Relaxed structures from a DFT study of gaseous Co(iPr-amd); name: (N,N'-diisopropylacetamidinato)cobalt

They can include metastable forms and fragments. An ion may have rearranged or come apart. Learned potentials proposed many of the starting structures.

The neutral form of Co(iPr-amd) (8 C, 1 Co, 17 H and 2 N atoms, triplet), relaxed in ωB97X-D3(BJ):
28
pbc="F F F"
Co -1.952 -0.483 0.922
C -0.102 3.17 0.574
C 0.24 1.972 1.466
C -0.289 2.176 2.885
N -0.321 0.744 0.94
C 0.198 0.036 -0.05
C 1.524 0.331 -0.713
N -0.583 -0.978 -0.433
C -0.194 -1.973 -1.415
C 0.539 -3.146 -0.754
C -1.445 -2.454 -2.149
H 0.304 3.036 -0.441
H -1.196 3.27 0.485
H 0.302 4.11 0.986
H 1.342 1.894 1.534
H -0.028 1.316 3.522
H -1.389 2.265 2.867
H 0.123 3.09 3.341
H 1.359 0.645 -1.755
H 2.154 -0.57 -0.735
H 2.073 1.128 -0.197
H 0.481 -1.522 -2.168
H 0.832 -3.91 -1.493
H -0.117 -3.618 -0.004
H 1.447 -2.804 -0.232
H -1.199 -3.212 -2.911
H -1.953 -1.611 -2.641
H -2.151 -2.903 -1.43

The cation of Co(iPr-amd) (8 C, 1 Co, 17 H and 2 N atoms, charge +1, quartet), relaxed in ωB97X-D3(BJ):
28
pbc="F F F"
Co -1.775 -0.435 0.9
C 1.595 -2.655 0.941
C 0.511 -2.443 -0.116
C -0.51 -3.576 -0.13
N -0.204 -1.189 0.129
C 0.231 0.045 -0.162
C 1.528 0.38 -0.827
N -0.663 0.959 0.251
C -0.548 2.407 0.068
C -1.141 2.819 -1.281
C -1.246 3.098 1.235
H 2.331 -1.837 0.941
H 1.147 -2.714 1.946
H 2.134 -3.596 0.752
H 0.979 -2.383 -1.114
H -1.275 -3.412 -0.903
H -1.006 -3.658 0.853
H -0.019 -4.538 -0.334
H 2.209 0.823 -0.083
H 1.371 1.123 -1.621
H 2.008 -0.509 -1.253
H 0.522 2.673 0.092
H -1.039 3.904 -1.429
H -2.213 2.568 -1.321
H -0.641 2.311 -2.12
H -1.169 4.191 1.142
H -0.799 2.803 2.197
H -2.319 2.84 1.248

The anion of Co(iPr-amd) (8 C, 1 Co, 17 H and 2 N atoms, charge -1, quartet), relaxed in ωB97X-D3(BJ):
28
pbc="F F F"
Co -2.108 -0.575 0.909
C -0.134 3.159 0.566
C 0.252 1.964 1.452
C -0.235 2.178 2.887
N -0.322 0.738 0.955
C 0.18 0.036 -0.038
C 1.518 0.328 -0.704
N -0.598 -0.966 -0.44
C -0.18 -1.955 -1.405
C 0.509 -3.143 -0.715
C -1.405 -2.428 -2.191
H 0.253 3.029 -0.458
H -1.232 3.225 0.502
H 0.258 4.112 0.967
H 1.362 1.914 1.488
H 0.064 1.329 3.521
H -1.336 2.225 2.902
H 0.171 3.11 3.319
H 1.361 0.621 -1.754
H 2.157 -0.569 -0.704
H 2.061 1.138 -0.2
H 0.536 -1.526 -2.138
H 0.811 -3.922 -1.439
H -0.184 -3.587 0.019
H 1.406 -2.812 -0.166
H -1.14 -3.207 -2.928
H -1.873 -1.581 -2.715
H -2.155 -2.835 -1.493
